Relaxed surfaces of LaTiTaO6 (P-31m)

Miller indices refer to the conventional cell with roughly a = 5.2 Å, c = 10.5 Å. A slab's termination, or an adsorbate's site, needn't be the most stable one. Unless it was free, the lattice is the bulk crystal's, which may come from another functional.

A (10-12) slab (8 La, 48 O, 8 Ta and 8 Ti atoms), relaxed in r2SCAN with the first 28 atoms held:
72
Lattice="5.2342 0 0 0 13.7711 0 0 0 28.1871" pbc="T T F"
Ti 2.617 6.808 11.819
Ta 0 13.694 11.819
O 1.626 5.132 12.087
O 4.26 11.992 12.105
La 0 9.542 12.203
La 2.617 3.079 12.572
O 3.591 0.629 12.67
O 0.991 7.489 12.688
Ti 0 5.813 12.956
Ta 2.617 12.699 12.956
O 4.6 4.002 13.379
O 1.948 10.882 13.374
O 3.608 6.766 13.515
O 0.974 13.637 13.543
O 4.26 9.771 14.644
O 1.626 2.871 14.672
O 0.634 5.635 14.808
O 3.286 12.526 14.813
Ti 0 3.824 15.231
Ta 2.617 10.709 15.231
O 4.243 2.148 15.499
O 1.643 9.008 15.517
La 2.617 6.558 15.615
La 0 0.095 15.984
O 3.608 4.505 16.1
O 0.974 11.416 16.083
Ti 2.617 2.829 16.368
Ta 0 9.715 16.368
O 4.215 1.869 7.826
O 0.731 11.35 7.834
O 3.423 4.629 7.992
O 1.591 8.654 7.96
O 1.744 1.087 8.552
Ta 2.834 3.03 8.578
Ti 0.209 9.779 8.559
O 4.344 7.991 8.697
La 2.394 12.218 8.993
O 1.004 3.497 9.103
O 3.666 10.375 9.134
La 5.221 5.905 9.212
Ta 0.148 1.673 9.319
Ti 2.735 8.604 9.379
O 4.638 13.713 9.914
O 2.002 6.895 9.98
O 1.118 9.934 10.133
O 3.702 2.833 10.193
O 0.722 1.654 11.284
O 4.248 5.81 11.268
O 1.639 12.693 11.254
O 3.302 8.571 11.365
O 1.932 1.066 16.822
O 0.986 3.827 16.92
O 4.512 7.983 16.903
O 3.596 10.715 16.933
O 1.533 6.804 17.994
O 4.116 13.474 18.054
O 3.232 2.742 18.207
O 0.596 9.695 18.273
Ti 2.499 1.033 18.808
Ta 5.086 7.964 18.868
La 0.014 3.732 18.975
O 4.231 6.14 19.084
O 1.569 13.033 19.053
La 2.84 11.19 19.194
O 0.89 1.646 19.49
Ta 2.4 6.607 19.609
O 3.49 8.55 19.635
Ti 5.025 13.629 19.628
O 3.643 0.983 20.227
O 1.811 5.008 20.195
O 1.019 7.768 20.362
O 4.503 12.058 20.353

A (10-13) slab (8 La, 48 O, 8 Ta and 8 Ti atoms), relaxed in r2SCAN with the first 28 atoms held:
72
Lattice="5.2342 0 0 2.6171 17.0992 0 0 0 26.2761" pbc="T T F"
O 6.86 16.881 11.234
Ti 5.234 1.477 11.306
O 0.634 3.337 11.253
La 2.617 14.772 11.3
O 6.208 11.43 11.61
O 4.26 7.422 11.918
Ti 2.617 0.276 12.222
La 2.617 4.08 12.228
O 3.608 1.971 12.294
O 4.6 15.515 12.275
O 1.643 6.5 12.621
O 3.286 10.088 12.633
Ta 2.617 8.224 12.68
O 0.991 1.097 12.96
O 6.86 14.15 13.316
O 4.565 5.159 13.643
Ta 5.234 7.023 13.596
O 6.208 8.747 13.655
La 5.234 11.167 14.048
O 4.243 13.276 13.982
O 5.869 16.831 14.001
Ti 5.234 14.971 14.054
O 3.591 7.825 14.358
O 1.643 3.817 14.666
La 5.234 0.475 14.976
O 1.983 11.91 15.023
Ti 2.617 13.77 14.97
O 3.608 15.465 15.042
O 5.676 16.004 7.754
O 4.247 4.067 7.926
O 4.814 12.596 8.047
O 3.409 6.756 8.323
O 1.77 3.28 8.527
Ta 4.951 14.48 8.499
La 2.768 1.14 8.668
Ti 2.871 5.076 8.724
O 3.306 14.966 9.005
O 6.862 10.955 9.181
Ti 5.411 3.789 9.312
O 1.076 5.555 9.387
O 4.713 1.918 9.487
La 5.037 7.438 9.636
O 4.279 10.099 9.794
Ta 5.245 11.766 9.761
O 5.802 13.83 10.049
O 3.756 4.912 10.297
O 1.649 0.622 10.556
Ta 2.595 10.669 10.847
O 3.603 12.322 10.83
O 2.008 8.713 10.886
O 4.248 2.925 15.446
Ta 5.256 4.578 15.429
O 5.843 6.534 15.39
O 6.202 14.625 15.72
O 4.095 10.335 15.979
O 2.049 1.417 16.227
Ta 2.607 3.481 16.515
O 3.572 5.148 16.482
La 2.814 7.809 16.64
O 3.138 13.329 16.789
O 1.541 9.692 16.89
Ti 2.44 11.458 16.964
O 0.99 4.292 17.095
O 4.545 0.281 17.271
Ti 4.98 10.171 17.552
La 5.083 14.107 17.608
O 6.081 11.967 17.749
Ta 2.9 0.767 17.777
O 4.443 8.491 17.953
O 3.037 2.651 18.229
O 3.604 11.18 18.35
O 4.793 16.342 18.522

A (11-22) slab (10 La, 60 O, 10 Ta and 10 Ti atoms), relaxed in r2SCAN with the first 28 atoms held:
90
Lattice="9.0659 0 0 0 11.6124 0 0 0 27.068" pbc="T T F"
O 2.816 2.595 11.594
O 6.25 2.595 11.594
O 1.687 8.4 11.575
O 7.379 8.4 11.575
La 4.533 10.729 12.239
La 0 4.422 12.492
O 1.717 0.944 13.138
O 7.349 0.944 13.138
O 2.846 6.751 13.157
O 6.22 6.751 13.157
O 0 6.889 13.429
O 4.533 1.105 13.457
Ti 3.022 2.359 13.534
Ti 6.044 2.359 13.534
Ta 1.511 8.166 13.534
Ta 7.555 8.166 13.534
O 4.533 3.614 13.611
O 0 9.442 13.639
O 1.717 3.775 13.93
O 7.349 3.775 13.93
O 2.846 9.58 13.911
O 6.22 9.58 13.911
La 0 0.296 14.576
La 4.533 5.602 14.829
O 2.816 2.123 15.474
O 6.25 2.123 15.474
O 1.687 7.931 15.493
O 7.379 7.931 15.493
O 0 6.428 8.238
La 0 1.061 8.344
O 2.819 4.349 8.37
O 6.247 4.349 8.37
O 1.518 10.702 8.367
O 7.548 10.702 8.367
O 4.533 1.068 8.693
Ta 1.509 5.403 9.041
Ta 7.557 5.403 9.041
Ti 3.058 11.424 9.103
Ti 6.008 11.424 9.103
O 0 4.133 9.23
O 4.533 10.275 9.159
O 1.994 1.517 9.33
O 7.072 1.517 9.33
O 2.476 7.117 9.309
O 6.59 7.117 9.309
La 4.533 3.187 9.705
La 0 9.475 9.804
O 0 0.023 10.599
O 4.533 5.721 10.919
O 2.718 11.281 10.909
O 6.348 11.281 10.909
O 1.709 5.412 10.962
O 7.357 5.412 10.962
Ta 3.017 6.983 11.137
Ta 6.048 6.983 11.137
Ti 1.573 1.272 11.241
Ti 7.493 1.272 11.241
O 4.533 8.229 11.308
O 0 2.35 11.4
O 0 2.369 15.668
Ti 1.573 3.446 15.827
Ti 7.493 3.446 15.827
O 4.533 8.102 15.76
Ta 3.017 9.348 15.931
Ta 6.048 9.348 15.931
O 4.533 10.61 16.149
O 1.709 10.919 16.106
O 7.357 10.919 16.106
O 2.718 5.05 16.159
O 6.348 5.05 16.159
O 0 4.696 16.469
La 0 6.856 17.264
La 4.533 1.532 17.363
O 1.994 3.202 17.738
O 7.072 3.202 17.738
O 0 0.585 17.838
O 2.476 9.214 17.759
O 6.59 9.214 17.759
O 4.533 6.056 17.909
Ti 3.058 4.907 17.965
Ti 6.008 4.907 17.965
Ta 1.509 10.929 18.027
Ta 7.557 10.929 18.027
O 4.533 3.65 18.375
O 2.819 0.369 18.698
O 6.247 0.369 18.698
La 0 3.657 18.724
O 1.518 5.629 18.701
O 7.548 5.629 18.701
O 0 9.903 18.83

A (10-11) slab (6 La, 36 O, 6 Ta and 6 Ti atoms), relaxed in r2SCAN:
54
Lattice="5.2342 0 0 2.6171 11.3137 0 0 0 27.9624" pbc="T T F"
O 6.574 7.211 7.767
O 5.939 3.807 8.074
O 3.853 9.168 8.548
Ti 5.221 7.978 8.69
O 1.497 1.16 8.892
La 2.285 5.501 8.882
Ta 5.347 2.519 9.19
O 4.484 6.499 9.475
O 3.538 3.158 9.562
O 4.268 0.704 9.719
Ta 2.684 1.5 10.34
O 5.979 8.533 10.271
La 2.857 9.786 10.422
O 1.014 2.869 10.771
O 1.589 5.913 11.024
O 1.966 0.039 11.435
Ti 5.199 6.975 11.364
O 3.582 7.942 11.797
O 4.239 5.503 12.067
O 3.315 2.051 12.208
Ti 2.606 6.447 12.618
O 6.173 7.47 12.901
La 5.279 3.632 13.044
O 6.847 10.677 13.073
Ta 2.642 0.566 13.287
O 1.996 4.84 13.57
O 0.969 1.421 13.846
O 4.265 10.309 14.117
O 3.238 6.89 14.393
Ta 2.592 11.164 14.675
O 3.622 1.054 14.889
La 5.19 8.098 14.918
O 4.296 4.26 15.062
Ti 2.628 5.283 15.344
O 7.153 9.679 15.754
O 6.229 6.227 15.896
O 1.652 3.789 16.165
O 0.651 0.378 16.527
Ti 5.27 4.755 16.598
O 3.645 5.817 16.938
O 4.22 8.861 17.192
La 2.377 1.944 17.54
Ta 2.55 10.23 17.623
O 4.489 3.198 17.692
O 6.2 11.026 18.244
O 6.931 8.572 18.4
O 5.984 5.232 18.488
Ta 5.122 9.211 18.772
La 2.949 6.229 19.081
O 3.737 10.571 19.071
Ti 5.248 3.752 19.272
O 1.382 2.562 19.415
O 4.529 7.923 19.889
O 3.894 4.519 20.195
